Relaxed structures from a DFT study of a single Cu adatom on one layer of pseudomorphic Re on Ru(0001)

They can include metastable forms and reference structures, such as a clean host or a free molecule. Learned potentials proposed many of the starting structures, and made any amorphous part.

A clean slab (Re16Ru48), relaxed in r2SCAN+rVV10 with the first 32 atoms held:
64
Lattice="10.7864 0 0 5.3932 9.3413 0 0 0 21.9" pbc="T T F"
Ru 0 0 2
Ru 2.697 0 2
Ru 5.393 0 2
Ru 8.09 0 2
Ru 1.348 2.335 2
Ru 4.045 2.335 2
Ru 6.742 2.335 2
Ru 9.438 2.335 2
Ru 2.697 4.671 2
Ru 5.393 4.671 2
Ru 8.09 4.671 2
Ru 10.786 4.671 2
Ru 4.045 7.006 2
Ru 6.742 7.006 2
Ru 9.438 7.006 2
Ru 12.135 7.006 2
Ru 2.697 1.557 4.127
Ru 5.393 1.557 4.127
Ru 8.09 1.557 4.127
Ru 10.786 1.557 4.127
Ru 4.045 3.892 4.127
Ru 6.742 3.892 4.127
Ru 9.438 3.892 4.127
Ru 12.135 3.892 4.127
Ru 5.393 6.228 4.127
Ru 8.09 6.228 4.127
Ru 10.786 6.228 4.127
Ru 13.483 6.228 4.127
Ru 6.742 8.563 4.127
Ru 9.438 8.563 4.127
Ru 12.135 8.563 4.127
Ru 14.831 8.563 4.127
Ru 0 0 6.312
Ru 2.697 0 6.312
Ru 5.393 0 6.312
Ru 8.09 0 6.312
Ru 1.348 2.335 6.312
Ru 4.045 2.335 6.312
Ru 6.742 2.335 6.312
Ru 9.438 2.335 6.312
Ru 2.697 4.671 6.312
Ru 5.393 4.671 6.312
Ru 8.09 4.671 6.312
Ru 10.786 4.671 6.312
Ru 4.045 7.006 6.312
Ru 6.742 7.006 6.312
Ru 9.438 7.006 6.312
Ru 12.135 7.006 6.312
Re 2.697 1.557 8.396
Re 5.393 1.557 8.396
Re 8.09 1.557 8.396
Re 10.786 1.557 8.396
Re 4.045 3.892 8.396
Re 6.742 3.892 8.396
Re 9.438 3.892 8.396
Re 12.135 3.892 8.396
Re 5.393 6.228 8.396
Re 8.09 6.228 8.396
Re 10.786 6.228 8.396
Re 13.483 6.228 8.396
Re 6.742 8.563 8.396
Re 9.438 8.563 8.396
Re 12.135 8.563 8.396
Re 14.831 8.563 8.396

A clean slab (Re16Ru48), relaxed in PBEsol with the first 32 atoms held:
64
Lattice="10.7644 0 0 5.3822 9.3222 0 0 0 21.8553" pbc="T T F"
Ru 0 0 1.996
Ru 2.691 0 1.996
Ru 5.382 0 1.996
Ru 8.073 0 1.996
Ru 1.345 2.33 1.996
Ru 4.037 2.33 1.996
Ru 6.728 2.33 1.996
Ru 9.419 2.33 1.996
Ru 2.691 4.661 1.996
Ru 5.382 4.661 1.996
Ru 8.073 4.661 1.996
Ru 10.764 4.661 1.996
Ru 4.037 6.992 1.996
Ru 6.728 6.992 1.996
Ru 9.419 6.992 1.996
Ru 12.11 6.992 1.996
Ru 2.691 1.554 4.118
Ru 5.382 1.554 4.118
Ru 8.073 1.554 4.118
Ru 10.764 1.554 4.118
Ru 4.037 3.884 4.118
Ru 6.728 3.884 4.118
Ru 9.419 3.884 4.118
Ru 12.11 3.884 4.118
Ru 5.382 6.215 4.118
Ru 8.073 6.215 4.118
Ru 10.764 6.215 4.118
Ru 13.456 6.215 4.118
Ru 6.728 8.545 4.118
Ru 9.419 8.545 4.118
Ru 12.11 8.545 4.118
Ru 14.801 8.545 4.118
Ru 0 0 6.294
Ru 2.691 0 6.294
Ru 5.382 0 6.294
Ru 8.073 0 6.294
Ru 1.345 2.33 6.294
Ru 4.037 2.33 6.294
Ru 6.728 2.33 6.294
Ru 9.419 2.33 6.294
Ru 2.691 4.661 6.294
Ru 5.382 4.661 6.294
Ru 8.073 4.661 6.294
Ru 10.764 4.661 6.294
Ru 4.037 6.992 6.294
Ru 6.728 6.992 6.294
Ru 9.419 6.992 6.294
Ru 12.11 6.992 6.294
Re 2.691 1.554 8.38
Re 5.382 1.554 8.38
Re 8.073 1.554 8.38
Re 10.764 1.554 8.38
Re 4.037 3.884 8.38
Re 6.728 3.884 8.38
Re 9.419 3.884 8.38
Re 12.11 3.884 8.38
Re 5.382 6.215 8.38
Re 8.073 6.215 8.38
Re 10.764 6.215 8.38
Re 13.456 6.215 8.38
Re 6.728 8.545 8.38
Re 9.419 8.545 8.38
Re 12.11 8.545 8.38
Re 14.801 8.545 8.38

A clean slab (Re16Ru48), relaxed in RPBE with the first 32 atoms held:
64
Lattice="10.9376 0 0 5.4688 9.4723 0 0 0 22.207" pbc="T T F"
Ru 0 0 2.028
Ru 2.734 0 2.028
Ru 5.469 0 2.028
Ru 8.203 0 2.028
Ru 1.367 2.368 2.028
Ru 4.102 2.368 2.028
Ru 6.836 2.368 2.028
Ru 9.57 2.368 2.028
Ru 2.734 4.736 2.028
Ru 5.469 4.736 2.028
Ru 8.203 4.736 2.028
Ru 10.938 4.736 2.028
Ru 4.102 7.104 2.028
Ru 6.836 7.104 2.028
Ru 9.57 7.104 2.028
Ru 12.305 7.104 2.028
Ru 2.734 1.579 4.184
Ru 5.469 1.579 4.184
Ru 8.203 1.579 4.184
Ru 10.938 1.579 4.184
Ru 4.102 3.947 4.184
Ru 6.836 3.947 4.184
Ru 9.57 3.947 4.184
Ru 12.305 3.947 4.184
Ru 5.469 6.315 4.184
Ru 8.203 6.315 4.184
Ru 10.938 6.315 4.184
Ru 13.672 6.315 4.184
Ru 6.836 8.683 4.184
Ru 9.57 8.683 4.184
Ru 12.305 8.683 4.184
Ru 15.039 8.683 4.184
Ru 0 0 6.402
Ru 2.734 0 6.402
Ru 5.469 0 6.402
Ru 8.203 0 6.402
Ru 1.367 2.368 6.402
Ru 4.102 2.368 6.402
Ru 6.836 2.368 6.402
Ru 9.57 2.368 6.402
Ru 2.734 4.736 6.402
Ru 5.469 4.736 6.402
Ru 8.203 4.736 6.402
Ru 10.938 4.736 6.402
Ru 4.102 7.104 6.402
Ru 6.836 7.104 6.402
Ru 9.57 7.104 6.402
Ru 12.305 7.104 6.402
Re 2.734 1.579 8.504
Re 5.469 1.579 8.504
Re 8.203 1.579 8.504
Re 10.938 1.579 8.504
Re 4.102 3.947 8.504
Re 6.836 3.947 8.504
Re 9.57 3.947 8.504
Re 12.305 3.947 8.504
Re 5.469 6.315 8.504
Re 8.203 6.315 8.504
Re 10.938 6.315 8.504
Re 13.672 6.315 8.504
Re 6.836 8.683 8.504
Re 9.57 8.683 8.504
Re 12.305 8.683 8.504
Re 15.039 8.683 8.504
